Relaxed crystal structures

Li2NbF6 (P-31m), relaxed in PBE:
{"group": "P-31m", "cell": {"a": 5.039, "c": 4.688}, "sites": [["Li", "2c", "1/3", "2/3", 0], ["Nb", "1b", 0, 0, 0.5], ["F", "6k", 0.3203, 0, 0.2456]]}

MnNbF6 (Fm-3m), relaxed in PBE:
{"group": "Fm-3m", "cell": {"a": 8.223}, "sites": [["Mn", "4a", 0, 0, 0], ["Nb", "4b", 0.5, 0.5, 0.5], ["F", "24e", 0.2584, 0, 0]]}

LiCr2F6 (R3), relaxed in PBE:
{"group": "R3", "cell": {"a": 5.186, "c": 14.088}, "sites": [["Li", "3a", 0, 0, 0], ["Cr", "3a", 0, 0, 0.202], ["Cr", "3a", 0, 0, 0.6997], ["F", "9b", 0, 0.6396, 0.951], ["F", "9b", 0.0685, 0.3475, 0.7768]]}

LiFeF3 (P-1), relaxed in PBE:
{"group": "P-1", "cell": {"a": 4.976, "b": 5.007, "c": 5.572, "alpha": 64.83, "beta": 88.89, "gamma": 64.77}, "sites": [["Li", "2i", 0.1146, 0.2546, 0.4085], ["Fe", "2i", 0.3624, 0.8432, 0.0216], ["F", "2i", 0.0525, 0.0194, 0.2337], ["F", "2i", 0.2479, 0.3243, 0.7176], ["F", "2i", 0.4178, 0.3475, 0.2247]]}
